Relaxed structures from a DFT study of these cases:
- PH3 adsorbed on amorphous SiO2 with 4.1 OH per nm²
- the reaction PH3 → PH2* + H* (with the H going to the surface's O, opening one of the surface's Si-O bonds) on amorphous SiO2 with 4.1 OH per nm²
- the reaction O-H* + PH3 → O-PH2* + H2 on amorphous SiO2 with 4.1 OH per nm²

They can include metastable forms and reference structures, such as a clean host or a free molecule. Learned potentials proposed many of the starting structures, and made any amorphous part.

A slab (H15O60PSi29), relaxed in r2SCAN+rVV10 with the first 34 atoms held:
105
Lattice="12.0481 0 0 -0.1842 12.0409 0 0 0 27.5" pbc="T T F"
H 6.495 8.504 6
H 1.397 2.37 6.221
H 5.891 4.253 6.189
H 11.44 11.547 6.236
O 0.269 11.59 6.618
O 0.771 2.226 6.933
O 8.161 3.645 7.092
H 10.634 4.226 7.212
Si 6.606 3.958 7.436
Si 6.571 8.685 7.449
Si 0.771 0.764 7.654
O 7.192 10.182 7.744
H 2.94 4.14 7.884
Si 9.444 3.98 8.027
O 5.941 2.668 8.148
O 7.549 7.546 8.092
O 5.076 8.57 8.086
O 2.237 0.405 8.21
O 6.488 5.182 8.481
O 9.145 0.083 8.704
O 11.695 0.874 8.784
O 9.067 5.368 8.81
O 3.884 10.753 8.875
O 9.703 2.679 8.951
Si 7.654 6.183 8.968
Si 7.948 10.878 9
Si 3.326 0.06 9.346
Si 10.2 1.178 9.301
Si 4.285 9.267 9.312
O 8.806 9.659 9.647
O 2.968 8.441 9.835
O 6.863 11.426 10.101
O 5.329 9.28 10.562
O 2.308 11.819 10.685
Si 3.019 4.297 9.329
O 3.02 5.893 9.457
O 4.471 1.164 9.661
Si 5.368 2.514 9.67
O 4.386 3.746 9.989
O 1.808 3.599 10.154
O 7.319 6.42 10.535
Si 2.854 7.019 10.571
O 6.531 2.622 10.809
O 10.353 1.096 10.902
Si 9.195 9.471 11.215
O 1.412 6.778 11.277
O 11.73 3.279 11.548
O 10.68 9.996 11.499
O 4.135 7.029 11.578
Si 1.297 3.313 11.665
O 9 7.958 11.713
Si 7.107 11.491 11.705
O 9.044 3.18 11.78
Si 10.454 2.364 11.915
Si 4.961 8.403 11.912
O 7.968 0.861 12.035
Si 7.61 2.434 12.011
Si 7.654 7.081 11.966
Si 2.007 0.28 12.139
O 8.177 10.36 12.104
O 1.948 1.915 12.212
O 0.33 11.787 12.37
O 6.407 7.999 12.491
O 1.693 4.568 12.651
Si 1.176 6.121 12.746
O 5.863 11.326 12.725
O 3.964 9.26 12.846
Si 11.427 10.573 12.81
O 7.936 6.045 13.166
O 11.712 6.147 13.341
O 2.758 11.625 13.271
O 10.736 1.828 13.405
O 0.237 9.317 13.355
O 7.13 2.757 13.521
O 1.966 7.171 13.716
O 10.366 11.22 13.88
Si 3.367 10.276 13.957
Si 1.17 8.451 14.367
Si 5.951 11.279 14.378
Si 10.304 0.698 14.469
H 8.006 10.395 14.477
Si 8.242 6.449 14.726
O 9.698 7.195 14.741
O 8.75 0.94 14.812
H 1.711 2.225 14.836
Si 11.188 6.601 14.837
Si 7.384 1.854 14.876
O 2.281 9.497 14.883
O 7.129 10.26 14.856
O 4.569 10.681 14.937
O 6.229 0.729 14.952
H 7.015 8.31 15.138
O 7.105 7.374 15.372
O 0.142 7.762 15.417
O 8.376 5.095 15.618
H 2.95 3.706 15.652
O 11.262 0.938 15.756
P 1.617 3.255 15.794
O 11.105 5.318 15.826
H 11.854 4.685 15.856
H 9.294 4.927 15.899
H 7.565 3.698 16.07
O 7.306 2.761 16.183
H 11.112 0.417 16.546
H 1.866 2.431 16.915

A slab (H15O60PSi29), relaxed in r2SCAN+rVV10 with the first 34 atoms held:
105
Lattice="12.0481 0 0 -0.1842 12.0409 0 0 0 27.5" pbc="T T F"
H 6.495 8.504 6
H 1.397 2.37 6.221
H 5.891 4.253 6.189
H 11.44 11.547 6.236
O 0.269 11.59 6.618
O 0.771 2.226 6.933
O 8.161 3.645 7.092
H 10.634 4.226 7.212
Si 6.606 3.958 7.436
Si 6.571 8.685 7.449
Si 0.771 0.764 7.654
O 7.192 10.182 7.744
H 2.94 4.14 7.884
Si 9.444 3.98 8.027
O 5.941 2.668 8.148
O 7.549 7.546 8.092
O 5.076 8.57 8.086
O 2.237 0.405 8.21
O 6.488 5.182 8.481
O 9.145 0.083 8.704
O 11.695 0.874 8.784
O 9.067 5.368 8.81
O 3.884 10.753 8.875
O 9.703 2.679 8.951
Si 7.654 6.183 8.968
Si 7.948 10.878 9
Si 3.326 0.06 9.346
Si 10.2 1.178 9.301
Si 4.285 9.267 9.312
O 8.806 9.659 9.647
O 2.968 8.441 9.835
O 6.863 11.426 10.101
O 5.329 9.28 10.562
O 2.308 11.819 10.685
Si 3.019 4.297 9.329
O 3.02 5.893 9.456
O 4.471 1.164 9.661
Si 5.368 2.514 9.67
O 4.385 3.746 9.99
O 1.808 3.6 10.154
O 7.319 6.42 10.535
Si 2.854 7.019 10.571
O 6.532 2.622 10.808
O 10.354 1.096 10.902
Si 9.195 9.471 11.215
O 1.411 6.778 11.275
O 11.73 3.279 11.55
O 10.68 9.998 11.5
O 4.135 7.029 11.579
Si 1.297 3.313 11.665
O 8.999 7.958 11.713
Si 7.106 11.491 11.705
O 9.045 3.179 11.783
Si 10.455 2.363 11.916
Si 4.961 8.403 11.912
O 7.97 0.861 12.034
Si 7.61 2.433 12.011
Si 7.654 7.081 11.966
Si 2.009 0.28 12.139
O 8.176 10.359 12.105
O 1.949 1.916 12.213
O 0.331 11.787 12.372
O 6.407 7.999 12.491
O 1.693 4.569 12.651
Si 1.176 6.121 12.745
O 5.863 11.331 12.727
O 3.966 9.261 12.847
Si 11.426 10.574 12.811
O 7.936 6.045 13.166
O 11.712 6.148 13.34
O 2.76 11.626 13.271
O 10.738 1.825 13.406
O 0.234 9.317 13.356
O 7.125 2.755 13.52
O 1.965 7.172 13.715
O 10.367 11.223 13.88
Si 3.367 10.276 13.957
Si 1.169 8.452 14.367
Si 5.95 11.279 14.379
Si 10.3 0.699 14.471
H 8 10.383 14.455
Si 8.243 6.45 14.726
O 9.698 7.196 14.74
O 8.745 0.942 14.811
H 1.681 2.206 14.84
Si 11.188 6.601 14.836
Si 7.38 1.855 14.877
O 2.28 9.497 14.883
O 7.13 10.26 14.854
O 4.569 10.68 14.938
O 6.226 0.729 14.957
H 7.015 8.31 15.141
O 7.105 7.373 15.372
O 0.143 7.761 15.417
H 2.954 3.678 15.62
O 8.379 5.096 15.618
O 11.249 0.937 15.765
P 1.617 3.248 15.787
O 11.104 5.316 15.824
H 11.854 4.685 15.853
H 9.299 4.928 15.895
H 7.569 3.702 16.067
O 7.306 2.765 16.182
H 11.011 0.515 16.592
H 1.872 2.432 16.912

A slab (H15O60PSi29), relaxed in r2SCAN+rVV10 with the first 34 atoms held:
105
Lattice="12.0481 0 0 -0.1842 12.0409 0 0 0 27.5" pbc="T T F"
H 6.495 8.504 6
H 1.397 2.37 6.221
H 5.891 4.253 6.189
H 11.44 11.547 6.236
O 0.269 11.59 6.618
O 0.771 2.226 6.933
O 8.161 3.645 7.092
H 10.634 4.226 7.212
Si 6.606 3.958 7.436
Si 6.571 8.685 7.449
Si 0.771 0.764 7.654
O 7.192 10.182 7.744
H 2.94 4.14 7.884
Si 9.444 3.98 8.027
O 5.941 2.668 8.148
O 7.549 7.546 8.092
O 5.076 8.57 8.086
O 2.237 0.405 8.21
O 6.488 5.182 8.481
O 9.145 0.083 8.704
O 11.695 0.874 8.784
O 9.067 5.368 8.81
O 3.884 10.753 8.875
O 9.703 2.679 8.951
Si 7.654 6.183 8.968
Si 7.948 10.878 9
Si 3.326 0.06 9.346
Si 10.2 1.178 9.301
Si 4.285 9.267 9.312
O 8.806 9.659 9.647
O 2.968 8.441 9.835
O 6.863 11.426 10.101
O 5.329 9.28 10.562
O 2.308 11.819 10.685
Si 3.019 4.297 9.329
O 3.019 5.893 9.457
O 4.471 1.164 9.661
Si 5.368 2.514 9.67
O 4.385 3.746 9.989
O 1.808 3.599 10.154
O 7.319 6.42 10.535
Si 2.854 7.019 10.571
O 6.532 2.623 10.809
O 10.354 1.097 10.902
Si 9.195 9.471 11.215
O 1.411 6.778 11.277
O 10.68 9.997 11.499
O 11.731 3.279 11.551
O 4.136 7.029 11.578
Si 1.298 3.313 11.666
O 8.999 7.958 11.713
Si 7.107 11.492 11.705
O 9.045 3.18 11.783
Si 10.455 2.363 11.917
Si 4.961 8.402 11.912
O 7.97 0.861 12.031
Si 7.611 2.433 12.01
Si 7.654 7.081 11.966
Si 2.009 0.28 12.139
O 8.177 10.36 12.104
O 1.95 1.915 12.213
O 0.332 11.786 12.372
O 6.407 7.999 12.491
O 1.694 4.569 12.651
Si 1.177 6.121 12.746
O 5.864 11.33 12.726
O 3.965 9.261 12.846
Si 11.427 10.572 12.81
O 7.936 6.045 13.166
O 11.713 6.147 13.341
O 2.76 11.626 13.271
O 10.737 1.825 13.406
O 0.237 9.315 13.354
O 7.126 2.753 13.52
O 1.967 7.17 13.717
O 10.368 11.219 13.88
Si 3.367 10.276 13.957
Si 1.17 8.451 14.367
Si 5.951 11.28 14.379
Si 10.301 0.696 14.469
H 8.003 10.388 14.461
Si 8.243 6.452 14.726
O 9.699 7.197 14.74
O 8.745 0.935 14.806
H 1.692 2.214 14.833
Si 11.188 6.602 14.837
Si 7.383 1.853 14.876
O 2.28 9.498 14.883
O 7.131 10.261 14.854
O 4.57 10.678 14.937
O 6.226 0.729 14.957
H 7.017 8.314 15.14
O 7.106 7.377 15.372
O 0.143 7.761 15.417
O 8.377 5.098 15.619
H 2.939 3.669 15.681
O 11.252 0.936 15.761
P 1.598 3.236 15.799
O 11.103 5.318 15.825
H 11.849 4.683 15.855
H 9.296 4.93 15.898
H 7.573 3.7 16.066
O 7.315 2.762 16.182
H 11.064 0.452 16.567
H 1.817 2.398 16.915

A slab (H15O60PSi29), relaxed in r2SCAN+rVV10 with the first 34 atoms held:
105
Lattice="12.0481 0 0 -0.1842 12.0409 0 0 0 27.5" pbc="T T F"
H 6.495 8.504 6
H 1.397 2.37 6.221
H 5.891 4.253 6.189
H 11.44 11.547 6.236
O 0.269 11.59 6.618
O 0.771 2.226 6.933
O 8.161 3.645 7.092
H 10.634 4.226 7.212
Si 6.606 3.958 7.436
Si 6.571 8.685 7.449
Si 0.771 0.764 7.654
O 7.192 10.182 7.744
H 2.94 4.14 7.884
Si 9.444 3.98 8.027
O 5.941 2.668 8.148
O 7.549 7.546 8.092
O 5.076 8.57 8.086
O 2.237 0.405 8.21
O 6.488 5.182 8.481
O 9.145 0.083 8.704
O 11.695 0.874 8.784
O 9.067 5.368 8.81
O 3.884 10.753 8.875
O 9.703 2.679 8.951
Si 7.654 6.183 8.968
Si 7.948 10.878 9
Si 3.326 0.06 9.346
Si 10.2 1.178 9.301
Si 4.285 9.267 9.312
O 8.806 9.659 9.647
O 2.968 8.441 9.835
O 6.863 11.426 10.101
O 5.329 9.28 10.562
O 2.308 11.819 10.685
Si 3.018 4.297 9.329
O 3.019 5.893 9.457
O 4.471 1.164 9.661
Si 5.368 2.514 9.67
O 4.385 3.746 9.989
O 1.807 3.599 10.155
O 7.319 6.421 10.535
Si 2.854 7.019 10.572
O 6.532 2.624 10.808
O 10.354 1.097 10.902
Si 9.195 9.471 11.215
O 1.412 6.779 11.278
O 10.681 9.997 11.497
O 11.731 3.278 11.552
O 4.136 7.029 11.578
Si 1.298 3.313 11.667
O 8.999 7.958 11.713
Si 7.107 11.492 11.705
O 9.046 3.178 11.786
Si 10.456 2.362 11.918
Si 4.961 8.403 11.912
O 7.97 0.861 12.03
Si 7.611 2.433 12.011
Si 7.654 7.081 11.966
Si 2.009 0.28 12.139
O 8.178 10.36 12.105
O 1.951 1.916 12.213
O 0.332 11.786 12.37
O 6.407 8 12.491
O 1.694 4.569 12.652
Si 1.176 6.121 12.747
O 5.865 11.33 12.727
O 3.964 9.261 12.846
Si 11.429 10.571 12.807
O 7.934 6.045 13.165
O 11.711 6.148 13.341
O 0.24 9.314 13.348
O 2.76 11.626 13.272
O 10.74 1.822 13.408
O 7.125 2.752 13.52
O 1.965 7.17 13.719
O 10.371 11.217 13.879
Si 3.366 10.276 13.957
Si 1.169 8.452 14.366
Si 5.95 11.279 14.38
Si 10.299 0.693 14.469
H 7.999 10.381 14.452
Si 8.24 6.452 14.726
O 9.695 7.199 14.738
O 8.741 0.929 14.8
H 1.714 2.218 14.832
Si 11.185 6.604 14.835
Si 7.383 1.851 14.875
O 2.279 9.498 14.884
O 7.13 10.261 14.854
O 4.57 10.677 14.937
O 6.224 0.729 14.96
H 7.013 8.313 15.14
O 7.102 7.376 15.371
O 0.138 7.765 15.415
O 8.376 5.099 15.619
H 2.911 3.712 15.684
O 11.24 0.927 15.769
P 1.583 3.238 15.796
H 11.839 4.678 15.847
O 11.098 5.321 15.824
H 9.296 4.933 15.896
H 7.578 3.697 16.065
O 7.322 2.759 16.182
H 11.011 0.47 16.58
H 1.822 2.41 16.916

A slab (H15O60PSi29), relaxed in r2SCAN+rVV10 with the first 34 atoms held:
105
Lattice="12.0481 0 0 -0.1842 12.0409 0 0 0 27.5" pbc="T T F"
H 6.495 8.504 6
H 1.397 2.37 6.221
H 5.891 4.253 6.189
H 11.44 11.547 6.236
O 0.269 11.59 6.618
O 0.771 2.226 6.933
O 8.161 3.645 7.092
H 10.634 4.226 7.212
Si 6.606 3.958 7.436
Si 6.571 8.685 7.449
Si 0.771 0.764 7.654
O 7.192 10.182 7.744
H 2.94 4.14 7.884
Si 9.444 3.98 8.027
O 5.941 2.668 8.148
O 7.549 7.546 8.092
O 5.076 8.57 8.086
O 2.237 0.405 8.21
O 6.488 5.182 8.481
O 9.145 0.083 8.704
O 11.695 0.874 8.784
O 9.067 5.368 8.81
O 3.884 10.753 8.875
O 9.703 2.679 8.951
Si 7.654 6.183 8.968
Si 7.948 10.878 9
Si 3.326 0.06 9.346
Si 10.2 1.178 9.301
Si 4.285 9.267 9.312
O 8.806 9.659 9.647
O 2.968 8.441 9.835
O 6.863 11.426 10.101
O 5.329 9.28 10.562
O 2.308 11.819 10.685
Si 3.019 4.297 9.329
O 3.02 5.893 9.457
O 4.471 1.164 9.661
Si 5.368 2.514 9.67
O 4.385 3.746 9.989
O 1.808 3.6 10.155
O 7.319 6.42 10.535
Si 2.854 7.019 10.572
O 6.532 2.622 10.809
O 10.354 1.097 10.902
Si 9.195 9.471 11.215
O 1.412 6.778 11.277
O 11.73 3.279 11.55
O 10.681 9.997 11.497
O 4.136 7.029 11.579
Si 1.297 3.313 11.666
O 9 7.958 11.713
Si 7.107 11.491 11.705
O 9.045 3.178 11.785
Si 10.455 2.362 11.917
Si 4.961 8.403 11.912
O 7.97 0.86 12.033
Si 7.61 2.433 12.011
Si 7.654 7.081 11.966
Si 2.009 0.28 12.139
O 8.176 10.359 12.104
O 1.949 1.916 12.213
O 0.332 11.786 12.371
O 6.408 7.999 12.491
O 1.693 4.569 12.651
Si 1.177 6.121 12.747
O 5.863 11.329 12.726
O 3.965 9.261 12.847
Si 11.427 10.572 12.808
O 7.937 6.045 13.166
O 11.712 6.148 13.342
O 2.761 11.626 13.271
O 10.74 1.824 13.407
O 0.236 9.315 13.352
O 7.125 2.754 13.52
O 1.966 7.172 13.717
O 10.366 11.219 13.876
Si 3.367 10.277 13.957
Si 1.169 8.452 14.366
Si 5.951 11.279 14.379
Si 10.301 0.695 14.469
H 7.999 10.38 14.453
Si 8.243 6.449 14.726
O 9.698 7.196 14.741
O 8.746 0.939 14.808
H 1.678 2.201 14.843
Si 11.188 6.602 14.837
Si 7.382 1.853 14.877
O 2.279 9.499 14.883
O 7.13 10.258 14.853
O 4.569 10.68 14.938
O 6.227 0.728 14.957
H 7.014 8.308 15.142
O 7.104 7.372 15.373
O 0.142 7.763 15.417
H 2.947 3.669 15.633
O 8.379 5.095 15.618
O 11.252 0.928 15.762
P 1.608 3.241 15.791
O 11.106 5.318 15.826
H 11.854 4.684 15.853
H 9.299 4.928 15.896
H 7.571 3.699 16.068
O 7.31 2.763 16.182
H 11.042 0.466 16.575
H 1.853 2.422 16.917

A slab (H15O60PSi29), relaxed in r2SCAN+rVV10 with the first 34 atoms held:
105
Lattice="12.0481 0 0 -0.1842 12.0409 0 0 0 27.5" pbc="T T F"
H 6.495 8.504 6
H 1.397 2.37 6.221
H 5.891 4.253 6.189
H 11.44 11.547 6.236
O 0.269 11.59 6.618
O 0.771 2.226 6.933
O 8.161 3.645 7.092
H 10.634 4.226 7.212
Si 6.606 3.958 7.436
Si 6.571 8.685 7.449
Si 0.771 0.764 7.654
O 7.192 10.182 7.744
H 2.94 4.14 7.884
Si 9.444 3.98 8.027
O 5.941 2.668 8.148
O 7.549 7.546 8.092
O 5.076 8.57 8.086
O 2.237 0.405 8.21
O 6.488 5.182 8.481
O 9.145 0.083 8.704
O 11.695 0.874 8.784
O 9.067 5.368 8.81
O 3.884 10.753 8.875
O 9.703 2.679 8.951
Si 7.654 6.183 8.968
Si 7.948 10.878 9
Si 3.326 0.06 9.346
Si 10.2 1.178 9.301
Si 4.285 9.267 9.312
O 8.806 9.659 9.647
O 2.968 8.441 9.835
O 6.863 11.426 10.101
O 5.329 9.28 10.562
O 2.308 11.819 10.685
Si 3.019 4.297 9.329
O 3.02 5.893 9.457
O 4.471 1.164 9.661
Si 5.368 2.514 9.67
O 4.386 3.746 9.989
O 1.808 3.6 10.154
O 7.319 6.42 10.535
Si 2.854 7.019 10.572
O 6.532 2.621 10.809
O 10.354 1.097 10.902
Si 9.195 9.471 11.215
O 1.411 6.778 11.277
O 11.73 3.28 11.549
O 10.68 9.997 11.497
O 4.135 7.03 11.579
Si 1.297 3.314 11.665
O 9 7.958 11.713
Si 7.107 11.491 11.705
O 9.046 3.178 11.784
Si 10.456 2.362 11.917
Si 4.961 8.403 11.912
O 7.971 0.86 12.032
Si 7.611 2.432 12.011
Si 7.654 7.081 11.966
Si 2.009 0.28 12.139
O 8.177 10.359 12.105
O 1.949 1.916 12.212
O 0.332 11.786 12.371
O 6.407 8 12.491
O 1.693 4.569 12.651
Si 1.176 6.122 12.747
O 5.864 11.331 12.727
O 3.965 9.261 12.847
Si 11.428 10.572 12.808
O 7.935 6.045 13.166
O 11.712 6.148 13.343
O 2.76 11.627 13.272
O 10.741 1.824 13.406
O 0.237 9.314 13.351
O 7.126 2.752 13.52
O 1.965 7.171 13.717
O 10.368 11.219 13.878
Si 3.367 10.277 13.957
Si 1.169 8.452 14.367
H 7.999 10.378 14.45
Si 5.951 11.279 14.38
Si 10.303 0.695 14.469
Si 8.241 6.452 14.726
O 9.696 7.199 14.739
O 8.749 0.938 14.808
H 1.707 2.228 14.831
Si 11.186 6.604 14.837
Si 7.385 1.853 14.877
O 2.279 9.5 14.883
O 7.13 10.258 14.853
O 4.569 10.681 14.938
O 6.23 0.727 14.96
H 7.014 8.314 15.141
O 7.103 7.377 15.371
O 0.14 7.764 15.417
H 2.917 3.734 15.644
O 8.375 5.099 15.619
O 11.256 0.928 15.761
P 1.595 3.253 15.793
O 11.098 5.321 15.827
H 11.842 4.681 15.856
H 9.295 4.932 15.898
H 7.571 3.701 16.066
O 7.313 2.764 16.182
H 11.053 0.452 16.568
H 1.868 2.432 16.91

A slab (H15O60PSi29), relaxed in r2SCAN+rVV10 with the first 34 atoms held:
105
Lattice="12.0481 0 0 -0.1842 12.0409 0 0 0 27.5" pbc="T T F"
H 6.495 8.504 6
H 1.397 2.37 6.221
H 5.891 4.253 6.189
H 11.44 11.547 6.236
O 0.269 11.59 6.618
O 0.771 2.226 6.933
O 8.161 3.645 7.092
H 10.634 4.226 7.212
Si 6.606 3.958 7.436
Si 6.571 8.685 7.449
Si 0.771 0.764 7.654
O 7.192 10.182 7.744
H 2.94 4.14 7.884
Si 9.444 3.98 8.027
O 5.941 2.668 8.148
O 7.549 7.546 8.092
O 5.076 8.57 8.086
O 2.237 0.405 8.21
O 6.488 5.182 8.481
O 9.145 0.083 8.704
O 11.695 0.874 8.784
O 9.067 5.368 8.81
O 3.884 10.753 8.875
O 9.703 2.679 8.951
Si 7.654 6.183 8.968
Si 7.948 10.878 9.001
Si 3.326 0.06 9.347
Si 10.2 1.178 9.301
Si 4.285 9.267 9.312
O 8.806 9.659 9.647
O 2.968 8.441 9.835
O 6.863 11.426 10.101
O 5.329 9.28 10.562
O 2.308 11.819 10.685
Si 2.986 4.291 9.343
O 2.885 5.877 9.537
O 4.461 1.176 9.66
Si 5.349 2.527 9.662
O 4.385 3.775 9.973
O 1.818 3.521 10.165
O 7.34 6.412 10.546
Si 2.846 7.041 10.628
O 6.514 2.619 10.806
O 10.341 1.066 10.897
Si 9.213 9.468 11.215
O 11.71 3.274 11.521
O 1.468 6.922 11.461
O 10.697 9.981 11.539
O 4.185 7.01 11.557
Si 1.278 3.3 11.681
O 9.017 7.956 11.715
Si 7.105 11.474 11.698
O 9.041 3.145 11.751
Si 10.466 2.332 11.905
Si 4.986 8.392 11.899
Si 7.595 2.42 11.991
Si 7.668 7.091 11.976
O 7.939 0.852 12.066
O 8.19 10.362 12.093
Si 2.021 0.248 12.161
O 1.865 1.877 12.242
O 6.434 8.027 12.482
O 0.424 11.602 12.508
O 1.666 4.582 12.633
O 5.85 11.305 12.697
Si 1.055 6.109 12.81
O 3.975 9.231 12.82
Si 11.391 10.485 12.913
O 11.503 5.965 13.015
O 7.918 6.091 13.213
O 2.897 11.681 13.229
O 10.802 1.734 13.351
H 9.163 4.235 13.43
O 7.166 2.812 13.509
O -0.027 9.17 13.602
Si 3.409 10.288 13.9
O 10.309 11.201 13.921
O 1.57 7.058 14.037
O 9.813 4.167 14.144
Si 5.96 11.319 14.344
Si 10.744 5.48 14.374
Si 10.341 0.695 14.479
H 8.107 10.682 14.495
Si 1.041 8.494 14.641
O 2.266 9.555 14.747
O 8.792 1.007 14.821
Si 7.42 1.87 14.835
Si 8.157 6.523 14.812
O 7.236 10.435 14.831
O 6.215 0.796 14.866
O 9.792 6.686 14.9
O 4.619 10.649 14.909
H 7.349 8.72 14.981
O 7.355 7.803 15.296
O 11.86 5.057 15.474
O 11.301 0.933 15.757
H 11.822 4.16 15.815
H 8.116 4.526 15.778
O 7.623 5.354 15.784
O 7.438 2.744 16.189
H 11.413 0.223 16.393
H 6.695 3.325 16.376
H 11.655 7.237 16.679
P 0.197 8.52 16.703
H 1.423 8.066 17.257

A slab (H12O60Si29), relaxed in r2SCAN+rVV10 with the first 34 atoms held:
101
Lattice="12.0481 0 0 -0.1842 12.0409 0 0 0 27.5" pbc="T T F"
H 6.495 8.504 6
H 1.397 2.37 6.221
H 5.891 4.253 6.189
H 11.44 11.547 6.236
O 0.269 11.59 6.618
O 0.771 2.226 6.933
O 8.161 3.645 7.092
H 10.634 4.226 7.212
Si 6.606 3.958 7.436
Si 6.571 8.685 7.449
Si 0.771 0.764 7.654
O 7.192 10.182 7.744
H 2.94 4.14 7.884
Si 9.444 3.98 8.027
O 5.941 2.668 8.148
O 7.549 7.546 8.092
O 5.076 8.57 8.086
O 2.237 0.405 8.21
O 6.488 5.182 8.481
O 9.145 0.083 8.704
O 11.695 0.874 8.784
O 9.067 5.368 8.81
O 3.884 10.753 8.875
O 9.703 2.679 8.951
Si 7.654 6.183 8.968
Si 7.948 10.878 9
Si 3.326 0.06 9.346
Si 10.2 1.178 9.301
Si 4.285 9.267 9.312
O 8.806 9.659 9.647
O 2.968 8.441 9.835
O 6.863 11.426 10.101
O 5.329 9.28 10.562
O 2.308 11.819 10.685
Si 3.018 4.296 9.328
O 3.019 5.892 9.45
O 4.471 1.164 9.66
Si 5.367 2.515 9.669
O 4.385 3.747 9.988
O 1.81 3.597 10.157
O 7.324 6.419 10.537
Si 2.856 7.017 10.565
O 6.53 2.623 10.807
O 10.352 1.095 10.902
Si 9.197 9.475 11.216
O 1.409 6.777 11.265
O 11.73 3.277 11.547
O 10.681 10.001 11.505
O 4.137 7.025 11.573
Si 1.298 3.308 11.668
O 9.002 7.962 11.715
Si 7.104 11.491 11.705
O 9.042 3.181 11.775
Si 10.452 2.364 11.912
Si 4.961 8.399 11.91
O 7.962 0.862 12.037
Si 7.608 2.436 12.009
Si 7.657 7.083 11.967
Si 2.013 0.277 12.144
O 8.178 10.363 12.104
O 1.946 1.912 12.218
O 0.34 11.774 12.382
O 6.407 7.996 12.49
O 1.689 4.567 12.65
Si 1.178 6.119 12.732
O 5.86 11.323 12.723
O 3.963 9.251 12.845
Si 11.422 10.574 12.821
O 7.946 6.054 13.172
O 11.711 6.137 13.332
O 2.771 11.619 13.267
O 10.728 1.834 13.405
O 0.208 9.307 13.381
O 7.127 2.764 13.518
O 1.961 7.173 13.701
O 10.364 11.231 13.886
Si 3.371 10.27 13.956
Si 1.168 8.445 14.369
Si 5.95 11.279 14.376
Si 10.296 0.708 14.474
H 8.011 10.412 14.46
Si 8.239 6.459 14.734
O 8.738 0.944 14.805
Si 11.197 6.589 14.826
O 9.709 7.18 14.767
O 6.216 0.733 14.942
Si 7.373 1.856 14.872
O 2.279 9.492 14.878
O 7.14 10.273 14.852
O 4.575 10.668 14.937
H 7.027 8.335 15.139
O 7.112 7.399 15.372
O 0.158 7.729 15.424
O 8.347 5.107 15.633
H 11.782 4.59 15.747
O 11.241 0.972 15.763
O 11.117 5.28 15.802
H 9.259 4.919 15.913
H 7.531 3.701 16.073
O 7.3 2.758 16.183
H 11.05 0.52 16.586

A slab (H13O60PSi29), relaxed in r2SCAN+rVV10 with the first 34 atoms held:
103
Lattice="12.0481 0 0 -0.1842 12.0409 0 0 0 27.5" pbc="T T F"
H 6.495 8.504 6
H 1.397 2.37 6.221
H 5.891 4.253 6.189
H 11.44 11.547 6.236
O 0.269 11.59 6.618
O 0.771 2.226 6.933
O 8.161 3.645 7.092
H 10.634 4.226 7.212
Si 6.606 3.958 7.436
Si 6.571 8.685 7.449
Si 0.771 0.764 7.654
O 7.192 10.182 7.744
H 2.94 4.14 7.884
Si 9.444 3.98 8.027
O 5.941 2.668 8.148
O 7.549 7.546 8.092
O 5.076 8.57 8.086
O 2.237 0.405 8.21
O 6.488 5.182 8.481
O 9.145 0.083 8.704
O 11.695 0.874 8.784
O 9.067 5.368 8.81
O 3.884 10.753 8.875
O 9.703 2.679 8.951
Si 7.654 6.183 8.968
Si 7.948 10.878 9
Si 3.326 0.06 9.346
Si 10.2 1.178 9.301
Si 4.285 9.267 9.312
O 8.806 9.659 9.647
O 2.968 8.441 9.835
O 6.863 11.426 10.101
O 5.329 9.28 10.562
O 2.308 11.819 10.685
Si 3.021 4.296 9.328
O 3.015 5.891 9.456
O 4.468 1.166 9.66
Si 5.367 2.514 9.67
O 4.391 3.751 9.987
O 1.817 3.585 10.153
O 7.323 6.417 10.536
Si 2.852 7.019 10.57
O 6.525 2.613 10.815
O 10.355 1.1 10.9
Si 9.194 9.472 11.217
O 1.407 6.776 11.273
O 11.732 3.291 11.534
O 10.678 9.999 11.514
O 4.134 7.028 11.576
Si 1.301 3.31 11.665
O 9.002 7.958 11.711
Si 7.108 11.493 11.705
O 9.036 3.192 11.75
Si 10.449 2.385 11.889
Si 4.962 8.4 11.911
O 7.973 0.862 12.043
Si 7.612 2.435 12.011
Si 7.657 7.08 11.967
Si 2.008 0.275 12.142
O 8.177 10.362 12.103
O 1.936 1.91 12.223
O 0.333 11.778 12.386
O 6.408 7.996 12.487
O 1.702 4.565 12.645
Si 1.182 6.115 12.744
O 5.863 11.33 12.724
O 3.97 9.257 12.849
Si 11.422 10.57 12.828
O 7.945 6.051 13.172
O 11.72 6.115 13.349
O 2.761 11.62 13.272
O 10.713 1.853 13.383
O 0.211 9.31 13.391
O 7.156 2.765 13.526
O 1.965 7.175 13.705
O 10.364 11.24 13.892
Si 3.37 10.271 13.96
Si 1.167 8.441 14.381
Si 5.956 11.283 14.377
Si 10.31 0.719 14.455
H 8.027 10.432 14.535
Si 8.247 6.469 14.731
Si 11.2 6.568 14.845
O 9.718 7.183 14.751
O 6.251 0.734 14.945
O 8.779 0.974 14.858
Si 7.396 1.869 14.889
O 2.282 9.491 14.883
O 7.133 10.266 14.858
O 4.573 10.687 14.935
H 7.046 8.357 15.132
H 1.501 1.618 15.433
O 7.121 7.417 15.359
O 0.159 7.721 15.43
O 8.35 5.12 15.635
O 11.308 0.92 15.724
H 11.647 4.482 15.758
O 11.099 5.284 15.834
H 9.26 4.961 15.943
P 0.316 2.14 16.025
H 7.533 3.721 16.078
O 7.292 2.779 16.189
H 0.696 1.756 17.334
